Relaxed structures from a DFT study of HfNI2 adsorbed on Hf/N-terminated HfN(100)

They can include metastable forms and reference structures, such as a clean host or a free molecule. Learned potentials proposed many of the starting structures, and made any amorphous part.

A slab (Hf41I2N41), relaxed in rev-vdW-DF2 with the first 40 atoms held:
84
Lattice="10.1277 0 0 0 10.1277 0 0 0 22.5" pbc="T T F"
N 0.01 0 6
Hf 5.074 0 6
N 3.048 1.013 6
Hf 8.112 1.013 6
Hf 1.023 2.026 6
N 6.087 2.026 6
Hf 4.061 3.038 6
N 9.125 3.038 6
N 2.035 4.051 6
Hf 7.099 4.051 6
Hf 0.01 5.064 6
N 5.074 5.064 6
Hf 3.048 6.077 6
N 8.112 6.077 6
N 1.023 7.089 6
Hf 6.087 7.089 6
N 4.061 8.102 6
Hf 9.125 8.102 6
Hf 2.035 9.115 6
N 7.099 9.115 6
Hf 0.01 0 8.265
N 5.074 0 8.265
Hf 3.048 1.013 8.265
N 8.112 1.013 8.265
N 1.023 2.026 8.265
Hf 6.087 2.026 8.265
N 4.061 3.038 8.265
Hf 9.125 3.038 8.265
Hf 2.035 4.051 8.265
N 7.099 4.051 8.265
N 0.01 5.064 8.265
Hf 5.074 5.064 8.265
N 3.048 6.077 8.265
Hf 8.112 6.077 8.265
Hf 1.023 7.089 8.265
N 6.087 7.089 8.265
Hf 4.061 8.102 8.265
N 9.125 8.102 8.265
N 2.035 9.115 8.265
Hf 7.099 9.115 8.265
Hf 8.11 0.99 10.521
Hf 1.015 2.024 10.52
Hf 4.062 3.039 10.509
Hf 7.116 4.074 10.508
Hf 10.12 5.102 10.526
Hf 3.033 6.089 10.523
Hf 6.126 7.095 10.526
Hf 2.014 9.099 10.519
Hf 5.092 10.116 10.521
N 3.051 1.006 10.554
N 6.089 2.036 10.56
N 9.124 3.042 10.563
N 2.029 4.056 10.563
N 5.075 5.069 10.565
N 8.111 6.072 10.58
N 1.017 7.091 10.558
N 4.07 8.102 10.564
N 7.102 9.109 10.557
N 0.004 10.12 10.573
Hf 9.115 8.088 10.656
Hf 0.047 0.071 12.745
Hf 3.061 1.02 12.7
Hf 6.082 2.032 12.703
Hf 9.13 3.029 12.704
Hf 2.038 4.036 12.705
Hf 5.05 5.058 12.703
Hf 4.057 8.107 12.706
N 5.04 0.015 12.801
N 8.114 1.038 12.798
N 4.065 3.039 12.845
N 7.086 4.027 12.801
N 0.028 5.042 12.773
N 3.08 6.061 12.8
Hf 1.105 7.084 12.797
N 6.057 7.085 12.775
N 2.048 9.14 12.795
Hf 7.043 9.177 12.797
N 1.029 2.042 12.856
N 9.127 8.106 12.936
Hf 8.078 6.009 13.022
N 8.223 6.288 15.003
Hf 9.051 7.958 15.079
I 1.565 7.205 15.829
I 6.846 9.596 15.825

A slab (Hf41I2N41), relaxed in rev-vdW-DF2 with the first 40 atoms held:
84
Lattice="10.1277 0 0 0 10.1277 0 0 0 22.5" pbc="T T F"
N 0.01 0 6
Hf 5.074 0 6
N 3.048 1.013 6
Hf 8.112 1.013 6
Hf 1.023 2.026 6
N 6.087 2.026 6
Hf 4.061 3.038 6
N 9.125 3.038 6
N 2.035 4.051 6
Hf 7.099 4.051 6
Hf 0.01 5.064 6
N 5.074 5.064 6
Hf 3.048 6.077 6
N 8.112 6.077 6
N 1.023 7.089 6
Hf 6.087 7.089 6
N 4.061 8.102 6
Hf 9.125 8.102 6
Hf 2.035 9.115 6
N 7.099 9.115 6
Hf 0.01 0 8.265
N 5.074 0 8.265
Hf 3.048 1.013 8.265
N 8.112 1.013 8.265
N 1.023 2.026 8.265
Hf 6.087 2.026 8.265
N 4.061 3.038 8.265
Hf 9.125 3.038 8.265
Hf 2.035 4.051 8.265
N 7.099 4.051 8.265
N 0.01 5.064 8.265
Hf 5.074 5.064 8.265
N 3.048 6.077 8.265
Hf 8.112 6.077 8.265
Hf 1.023 7.089 8.265
N 6.087 7.089 8.265
Hf 4.061 8.102 8.265
N 9.125 8.102 8.265
N 2.035 9.115 8.265
Hf 7.099 9.115 8.265
Hf 5.075 0.004 10.521
Hf 8.126 1.005 10.525
Hf 1.026 2.03 10.533
Hf 4.055 3.048 10.534
Hf 7.118 4.08 10.525
Hf 0 5.089 10.527
Hf 3.036 6.069 10.521
Hf 6.123 7.073 10.52
Hf 9.13 8.075 10.525
Hf 2.014 9.113 10.52
N 3.044 1.014 10.557
N 6.095 2.036 10.568
N 9.129 3.04 10.571
N 2.029 4.054 10.589
N 5.077 5.067 10.569
N 8.118 6.076 10.572
N 1.019 7.088 10.562
N 4.068 8.101 10.579
N 7.1 9.111 10.563
N 0.01 10.125 10.588
Hf 3.05 1.018 12.713
Hf 6.08 2.019 12.707
Hf 9.133 3.03 12.716
N 0.002 5.027 12.729
Hf 5.076 5.064 12.715
Hf 4.061 8.114 12.716
N 9.1 8.126 12.726
Hf 7.099 9.126 12.708
N 8.105 1.017 12.828
N 1.02 2.024 12.826
Hf 2.039 4.056 12.814
N 7.106 4.054 12.809
N 3.071 6.086 12.816
Hf 1.063 7.101 12.798
N 6.095 7.092 12.805
N 2.051 9.12 12.818
Hf 0.015 10.121 12.811
N 5.077 0 12.853
N 4.074 3.046 12.852
Hf 8.155 6.091 13.147
N 8.401 6.182 15.109
Hf 10.082 6.739 15.679
I 1.61 4.328 15.897
I 9.985 9.662 15.897
